Relaxed surfaces of TiPd4Zn3 (I4/mmm)

Miller indices refer to the conventional cell with roughly a = 4.0 Å, c = 14.1 Å. A slab's termination, or an adsorbate's site, needn't be the most stable one. Unless it was free, the lattice is the bulk crystal's, which may come from another functional.

A (114) slab (20 Pd, 5 Ti and 15 Zn atoms), relaxed in r2SCAN:
40
Lattice="5.688 0 0 2.844 9.0635 0 0 0 23.5932" pbc="T T F"
Zn 2.844 3.921 7.231
Zn 2.844 8.437 7.3
Zn 5.688 8.393 7.286
Pd 1.431 1.672 7.374
Pd 4.257 1.672 7.374
Ti 5.688 3.988 7.43
Pd 4.237 6.195 7.538
Pd 7.139 6.195 7.538
Ti 2.844 1.949 9.459
Zn 5.688 1.94 9.539
Pd 1.428 4.194 9.574
Pd 4.26 4.194 9.574
Pd 4.261 8.736 9.568
Pd 7.115 8.736 9.568
Zn 2.844 6.449 9.688
Zn 5.688 6.495 9.656
Pd 1.431 2.381 11.743
Pd 4.257 2.381 11.743
Zn 2.844 0.139 11.797
Ti 5.688 0.139 11.797
Zn 5.688 4.648 11.764
Zn 2.844 4.694 11.83
Pd 4.275 6.961 11.85
Pd 7.101 6.961 11.85
Zn 2.844 2.847 13.937
Zn 5.688 2.893 13.905
Pd 1.417 0.606 14.025
Pd 4.271 0.606 14.025
Pd 4.272 5.148 14.019
Pd 7.104 5.148 14.019
Zn 2.844 7.402 14.054
Ti 5.688 7.393 14.134
Pd 1.393 3.147 16.055
Pd 4.295 3.147 16.055
Ti 2.844 5.354 16.163
Pd 4.275 7.67 16.219
Pd 7.101 7.67 16.219
Zn 2.844 0.949 16.307
Zn 5.688 0.905 16.294
Zn 5.688 5.421 16.362

A (116) slab (48 Pd, 12 Ti and 36 Zn atoms), relaxed in r2SCAN:
96
Lattice="5.688 0 0 0 22.1439 0 0 0 25.6199" pbc="T T F"
Zn 2.844 7.239 7.519
Zn 0 7.265 7.497
Pd 1.427 9.374 7.87
Pd 4.261 9.374 7.87
Pd 1.421 20.332 7.907
Pd 4.267 20.332 7.907
Zn 0 0.338 8.159
Zn 0 11.521 8.164
Ti 2.844 11.561 8.357
Ti 2.844 0.282 8.479
Pd 1.397 2.421 8.932
Pd 4.291 2.421 8.932
Pd 1.385 13.622 8.928
Pd 4.303 13.622 8.928
Zn 0 4.617 9.039
Zn 2.844 4.559 9.021
Zn 0 15.833 9.071
Zn 2.844 15.761 9.089
Pd 1.425 6.759 9.625
Pd 4.263 6.759 9.625
Pd 1.418 17.935 9.678
Pd 4.27 17.935 9.678
Ti 0 9.051 9.974
Ti 0 20.159 9.981
Zn 2.844 9.004 10.063
Zn 2.844 20.073 10.072
Pd 1.42 11.22 10.496
Pd 4.268 11.22 10.496
Pd 1.418 0.151 10.629
Pd 4.27 0.151 10.629
Zn 0 2.338 11.095
Zn 2.844 2.39 11.076
Zn 0 13.411 11.08
Zn 2.844 13.46 11.057
Pd 1.419 4.586 11.427
Pd 4.269 4.586 11.427
Pd 1.412 15.667 11.419
Pd 4.276 15.667 11.419
Zn 0 6.82 11.891
Ti 2.844 6.812 11.949
Zn 0 17.886 11.92
Ti 2.844 17.876 11.898
Pd 1.412 9.021 12.306
Pd 4.276 9.021 12.306
Pd 1.413 20.07 12.327
Pd 4.275 20.07 12.327
Zn 2.844 11.238 12.715
Zn 2.844 0.139 12.841
Zn 0 11.275 12.779
Zn 0 0.176 12.905
Pd 1.432 2.393 13.314
Pd 4.256 2.393 13.314
Pd 1.431 13.488 13.293
Pd 4.257 13.488 13.293
Ti 0 4.602 13.671
Zn 2.844 4.594 13.729
Ti 0 15.682 13.722
Zn 2.844 15.672 13.7
Pd 1.425 6.828 14.193
Pd 4.263 6.828 14.193
Pd 1.432 17.891 14.201
Pd 4.256 17.891 14.201
Zn 0 9.024 14.543
Zn 2.844 9.076 14.525
Zn 2.844 20.147 14.54
Zn 0 20.098 14.563
Pd 1.426 11.263 14.991
Pd 4.262 11.263 14.991
Pd 1.424 0.194 15.124
Pd 4.264 0.194 15.124
Zn 0 13.484 15.548
Zn 0 2.41 15.557
Ti 2.844 2.363 15.646
Ti 2.844 13.399 15.639
Pd 1.426 15.623 15.942
Pd 4.262 15.623 15.942
Pd 1.419 4.655 15.995
Pd 4.269 4.655 15.995
Zn 2.844 17.724 16.549
Zn 0 17.797 16.531
Zn 2.844 6.797 16.581
Zn 0 6.855 16.599
Pd 1.447 8.993 16.688
Pd 4.241 8.993 16.688
Pd 1.459 19.936 16.692
Pd 4.229 19.936 16.692
Ti 0 11.132 17.14
Ti 0 21.997 17.263
Zn 2.844 11.076 17.461
Zn 2.844 22.036 17.456
Pd 1.417 2.04 17.75
Pd 4.271 2.04 17.75
Pd 1.423 13.226 17.713
Pd 4.265 13.226 17.713
Zn 2.844 4.149 18.123
Zn 0 4.175 18.1

A (001) slab (8 Pd, 2 Ti and 6 Zn atoms), relaxed in r2SCAN with the first 8 atoms held:
16
Lattice="4.022 0 0 0 4.022 0 0 0 27.076" pbc="T T F"
Ti 0 0 10.907
Zn 2.011 2.011 10.907
Pd 2.011 0 12.67
Pd 0 2.011 12.67
Zn 2.011 2.011 14.406
Zn 0 0 14.464
Pd 2.011 0 16.201
Pd 0 2.011 16.201
Zn 0 0 7.418
Zn 2.011 2.011 7.388
Pd 2.011 0 9.104
Pd 0 2.011 9.104
Zn 0 0 17.975
Ti 2.011 2.011 18.005
Pd 2.011 0 19.624
Pd 0 2.011 19.624

A (112) slab (32 Pd, 8 Ti and 24 Zn atoms), relaxed in r2SCAN:
64
Lattice="5.688 0 0 0 15.2159 0 0 0 25.2729" pbc="T T F"
Zn 0 9.692 7.479
Zn 2.844 9.736 7.472
Pd 1.441 0.049 8.145
Pd 4.247 0.049 8.145
Pd 1.446 7.685 8.143
Pd 4.242 7.685 8.143
Zn 2.844 5.494 8.51
Zn 2.844 13.133 8.534
Ti 0 5.569 8.71
Ti 0 13.283 8.751
Pd 1.416 11.045 9.205
Pd 4.272 11.045 9.205
Pd 1.43 3.433 9.308
Pd 4.258 3.433 9.308
Zn 0 1.293 9.902
Zn 2.844 1.242 9.968
Zn 0 8.817 10.038
Zn 2.844 8.77 10.069
Pd 1.424 6.552 10.663
Pd 4.264 6.552 10.663
Pd 1.433 14.225 10.723
Pd 4.256 14.225 10.723
Ti 2.844 4.386 11.225
Ti 2.844 12.036 11.232
Zn 0 4.393 11.335
Zn 0 12.04 11.29
Pd 1.412 2.234 11.985
Pd 4.276 2.234 11.985
Pd 1.417 9.919 11.958
Pd 4.271 9.919 11.958
Zn 0 0.041 12.649
Zn 0 7.663 12.589
Zn 2.844 7.733 12.624
Zn 2.844 0.111 12.683
Pd 1.432 5.54 13.288
Pd 4.256 5.54 13.288
Pd 1.427 13.07 13.315
Pd 4.261 13.07 13.315
Zn 2.844 3.381 13.938
Ti 0 3.388 14.047
Zn 2.844 10.95 13.983
Ti 0 10.954 14.041
Pd 1.412 8.765 14.55
Pd 4.277 8.765 14.55
Pd 1.42 1.222 14.609
Pd 4.268 1.222 14.609
Zn 0 14.22 15.204
Zn 2.844 14.172 15.234
Zn 0 6.532 15.305
Zn 2.844 6.48 15.371
Pd 1.414 4.341 15.965
Pd 4.274 4.341 15.965
Pd 1.428 11.945 16.068
Pd 4.26 11.945 16.068
Ti 2.844 9.706 16.522
Ti 2.844 2.205 16.563
Zn 0 9.856 16.738
Zn 0 2.28 16.763
Pd 1.398 0.089 17.13
Pd 4.29 0.089 17.13
Pd 1.403 7.724 17.128
Pd 4.285 7.724 17.128
Zn 0 13.254 17.801
Zn 2.844 13.298 17.794

A (001) slab (16 Pd, 4 Ti and 12 Zn atoms), relaxed in r2SCAN:
32
Lattice="5.688 0 0 0 5.688 0 0 0 28.8706" pbc="T T F"
Zn 0 0 7.586
Zn 0 2.844 7.571
Pd 1.454 1.437 9.178
Pd 4.234 1.437 9.178
Pd 1.454 4.251 9.178
Pd 4.234 4.251 9.178
Ti 0 0 10.819
Zn 2.844 0 10.893
Zn 0 2.844 10.915
Ti 2.844 2.844 10.926
Pd 1.416 1.414 12.672
Pd 4.272 1.414 12.672
Pd 1.416 4.274 12.672
Pd 4.272 4.274 12.672
Zn 2.844 0 14.4
Zn 0 2.844 14.415
Zn 0 0 14.47
Zn 2.844 2.844 14.456
Pd 1.428 1.414 16.198
Pd 4.26 1.414 16.198
Pd 1.428 4.274 16.198
Pd 4.26 4.274 16.198
Ti 0 2.844 17.944
Zn 0 0 17.977
Zn 2.844 2.844 17.955
Ti 2.844 0 18.052
Pd 1.39 1.437 19.693
Pd 4.298 1.437 19.693
Pd 1.39 4.251 19.693
Pd 4.298 4.251 19.693
Zn 2.844 0 21.285
Zn 2.844 2.844 21.3

A (114) slab with O added as an adsorbate (1 O, 32 Pd, 8 Ti and 24 Zn atoms), relaxed in r2SCAN with the first 32 atoms held:
65
Lattice="2.844 9.0635 0 -11.3761 0 0 0 0 21.379" pbc="T T F"
Zn -8.532 3.888 5.995
Zn -2.844 3.888 5.995
Zn -8.532 8.419 6.061
Zn -5.688 8.369 6.066
Zn -2.844 8.419 6.061
Zn 0 8.369 6.066
Pd -9.949 1.654 6.175
Pd -7.115 1.654 6.175
Pd -4.261 1.654 6.175
Pd -1.427 1.654 6.175
Ti -5.688 3.94 6.206
Ti 0 3.94 6.206
Pd -7.137 6.155 6.231
Pd -4.239 6.155 6.231
Pd -1.449 6.155 6.231
Pd 1.449 6.155 6.231
Ti -8.532 1.965 8.256
Ti -2.844 1.965 8.256
Pd -9.954 4.194 8.341
Pd -7.11 4.194 8.341
Pd -4.266 4.194 8.341
Pd -1.422 4.194 8.341
Zn -5.688 6.502 8.341
Zn 0 6.502 8.341
Pd -7.124 8.746 8.319
Pd -4.252 8.746 8.319
Pd -1.436 8.746 8.319
Pd 1.436 8.746 8.319
Zn -5.688 1.942 8.371
Zn 0 1.942 8.371
Zn -8.532 6.457 8.356
Zn -2.844 6.457 8.356
Zn -8.527 0.118 10.497
Zn -2.84 0.092 10.522
Pd -9.934 2.385 10.544
Pd -7.125 2.377 10.538
Pd -4.251 2.374 10.548
Zn -5.684 4.62 10.532
Zn -0.006 4.638 10.521
Zn -8.519 4.684 10.505
Zn -2.845 4.674 10.522
Pd -4.272 6.928 10.523
Pd -1.43 6.925 10.517
Ti -5.686 0.082 10.608
Ti -0.003 0.112 10.614
Pd -1.443 2.378 10.565
Pd -7.116 6.946 10.552
Pd 1.427 6.95 10.587
Pd 1.459 4.898 12.592
Pd -7.12 4.982 12.635
Pd -4.238 5.004 12.643
Pd -1.44 4.982 12.641
Pd -9.94 0.442 12.684
Pd -7.105 0.425 12.692
Pd -4.286 0.428 12.67
Pd -1.412 0.595 12.708
Ti -5.685 7.218 12.667
Zn -8.495 2.714 12.817
Zn -5.693 2.775 12.801
Zn -2.89 2.765 12.806
Zn 0.018 2.775 12.813
Ti 0.032 7.206 12.844
Zn -2.847 7.256 12.855
Zn -8.467 7.254 13.005
O 1.197 7.765 14.005

A (114) slab with O added as an adsorbate (1 O, 32 Pd, 8 Ti and 24 Zn atoms), relaxed in r2SCAN with the first 32 atoms held:
65
Lattice="2.844 9.0635 0 -11.3761 0 0 0 0 21.379" pbc="T T F"
Zn -8.532 3.888 5.995
Zn -2.844 3.888 5.995
Zn -8.532 8.419 6.061
Zn -5.688 8.369 6.066
Zn -2.844 8.419 6.061
Zn 0 8.369 6.066
Pd -9.949 1.654 6.175
Pd -7.115 1.654 6.175
Pd -4.261 1.654 6.175
Pd -1.427 1.654 6.175
Ti -5.688 3.94 6.206
Ti 0 3.94 6.206
Pd -7.137 6.155 6.231
Pd -4.239 6.155 6.231
Pd -1.449 6.155 6.231
Pd 1.449 6.155 6.231
Ti -8.532 1.965 8.256
Ti -2.844 1.965 8.256
Pd -9.954 4.194 8.341
Pd -7.11 4.194 8.341
Pd -4.266 4.194 8.341
Pd -1.422 4.194 8.341
Zn -5.688 6.502 8.341
Zn 0 6.502 8.341
Pd -7.124 8.746 8.319
Pd -4.252 8.746 8.319
Pd -1.436 8.746 8.319
Pd 1.436 8.746 8.319
Zn -5.688 1.942 8.371
Zn 0 1.942 8.371
Zn -8.532 6.457 8.356
Zn -2.844 6.457 8.356
Zn -8.531 0.087 10.522
Zn -2.845 0.113 10.503
Pd -9.935 2.37 10.543
Pd -7.127 2.38 10.55
Pd -4.252 2.375 10.547
Pd -1.437 2.365 10.538
Zn -5.686 4.624 10.529
Zn -0.001 4.606 10.527
Zn -8.535 4.674 10.516
Zn -2.839 4.668 10.517
Pd -1.411 6.924 10.526
Pd 1.412 6.924 10.525
Ti -5.697 0.073 10.595
Ti 0.012 0.069 10.598
Pd -7.103 6.922 10.554
Pd -4.271 6.919 10.554
Pd -7.141 4.937 12.614
Pd -4.229 4.934 12.615
Pd -1.436 4.969 12.635
Pd 1.436 4.975 12.631
Pd -9.983 0.421 12.677
Pd -7.084 0.421 12.676
Pd -4.268 0.41 12.69
Pd -1.42 0.41 12.688
Ti 0.002 7.21 12.671
Zn -8.55 2.717 12.791
Zn -5.682 2.736 12.79
Zn -2.827 2.702 12.808
Zn -0.002 2.756 12.796
Zn -8.55 7.234 12.833
Zn -2.824 7.234 12.829
Ti -5.688 7.203 13.11
O -5.696 7.13 14.727

A (114) slab with CO added as an adsorbate (1 C, 1 O, 32 Pd, 8 Ti and 24 Zn atoms), relaxed in r2SCAN with the first 32 atoms held:
66
Lattice="2.844 9.0635 0 -11.3761 0 0 0 0 21.379" pbc="T T F"
Zn -8.532 3.888 5.995
Zn -2.844 3.888 5.995
Zn -8.532 8.419 6.061
Zn -5.688 8.369 6.066
Zn -2.844 8.419 6.061
Zn 0 8.369 6.066
Pd -9.949 1.654 6.175
Pd -7.115 1.654 6.175
Pd -4.261 1.654 6.175
Pd -1.427 1.654 6.175
Ti -5.688 3.94 6.206
Ti 0 3.94 6.206
Pd -7.137 6.155 6.231
Pd -4.239 6.155 6.231
Pd -1.449 6.155 6.231
Pd 1.449 6.155 6.231
Ti -8.532 1.965 8.256
Ti -2.844 1.965 8.256
Pd -9.954 4.194 8.341
Pd -7.11 4.194 8.341
Pd -4.266 4.194 8.341
Pd -1.422 4.194 8.341
Zn -5.688 6.502 8.341
Zn 0 6.502 8.341
Pd -7.124 8.746 8.319
Pd -4.252 8.746 8.319
Pd -1.436 8.746 8.319
Pd 1.436 8.746 8.319
Zn -5.688 1.942 8.371
Zn 0 1.942 8.371
Zn -8.532 6.457 8.356
Zn -2.844 6.457 8.356
Zn -8.533 0.121 10.502
Zn -2.843 0.116 10.506
Pd -7.119 2.373 10.548
Pd -4.256 2.382 10.55
Zn -5.691 4.623 10.533
Zn -8.542 4.672 10.539
Zn -2.833 4.675 10.538
Pd -7.109 6.935 10.535
Pd -4.266 6.933 10.534
Pd -1.42 6.921 10.542
Pd 1.422 6.92 10.543
Ti -5.681 0.088 10.613
Ti -0.006 0.093 10.613
Pd -9.937 2.386 10.559
Pd -1.439 2.394 10.559
Zn 0.001 4.629 10.558
Pd -7.133 4.984 12.647
Pd -4.247 4.984 12.645
Pd -9.954 0.408 12.697
Pd -7.102 0.419 12.695
Pd -4.283 0.448 12.701
Pd -1.411 0.438 12.702
Pd -1.445 4.945 12.71
Pd 1.446 4.946 12.709
Ti -5.685 7.2 12.668
Ti -0.003 7.271 12.742
Zn -8.514 2.713 12.806
Zn -2.862 2.722 12.808
Zn 0.009 2.713 12.787
Zn -5.695 2.778 12.814
Zn -8.532 7.253 12.857
Zn -2.843 7.254 12.86
C -0.002 5.857 14.283
O 0 5.359 15.342

A (114) slab with CO added as an adsorbate (1 C, 1 O, 32 Pd, 8 Ti and 24 Zn atoms), relaxed in r2SCAN with the first 32 atoms held:
66
Lattice="2.844 9.0635 0 -11.3761 0 0 0 0 21.379" pbc="T T F"
Zn -8.532 3.888 5.995
Zn -2.844 3.888 5.995
Zn -8.532 8.419 6.061
Zn -5.688 8.369 6.066
Zn -2.844 8.419 6.061
Zn 0 8.369 6.066
Pd -9.949 1.654 6.175
Pd -7.115 1.654 6.175
Pd -4.261 1.654 6.175
Pd -1.427 1.654 6.175
Ti -5.688 3.94 6.206
Ti 0 3.94 6.206
Pd -7.137 6.155 6.231
Pd -4.239 6.155 6.231
Pd -1.449 6.155 6.231
Pd 1.449 6.155 6.231
Ti -8.532 1.965 8.256
Ti -2.844 1.965 8.256
Pd -9.954 4.194 8.341
Pd -7.11 4.194 8.341
Pd -4.266 4.194 8.341
Pd -1.422 4.194 8.341
Zn -5.688 6.502 8.341
Zn 0 6.502 8.341
Pd -7.124 8.746 8.319
Pd -4.252 8.746 8.319
Pd -1.436 8.746 8.319
Pd 1.436 8.746 8.319
Zn -5.688 1.942 8.371
Zn 0 1.942 8.371
Zn -8.532 6.457 8.356
Zn -2.844 6.457 8.356
Zn -8.531 0.097 10.536
Zn -2.844 0.117 10.503
Pd -1.441 2.38 10.547
Zn -5.687 4.633 10.537
Zn -0.002 4.619 10.536
Zn -8.535 4.668 10.518
Zn -2.839 4.675 10.517
Pd -7.112 6.93 10.529
Pd -4.264 6.931 10.53
Pd -1.42 6.934 10.53
Pd 1.422 6.931 10.529
Ti -5.683 0.096 10.614
Ti -0.003 0.093 10.616
Pd -9.942 2.365 10.567
Pd -7.122 2.371 10.569
Pd -4.248 2.386 10.55
Pd -7.14 4.979 12.641
Pd -4.232 4.97 12.639
Pd -1.447 4.985 12.643
Pd 1.443 4.996 12.643
Pd -4.266 0.431 12.696
Pd -1.42 0.43 12.696
Pd -9.964 0.47 12.743
Pd -7.1 0.473 12.741
Ti 0 7.205 12.666
Zn -2.836 2.722 12.818
Zn -8.541 2.763 12.798
Zn -5.672 2.776 12.806
Zn -0.015 2.782 12.806
Ti -5.686 7.161 12.768
Zn -8.536 7.255 12.846
Zn -2.839 7.254 12.842
C -5.682 8.553 14.32
O -8.528 0.087 15.324
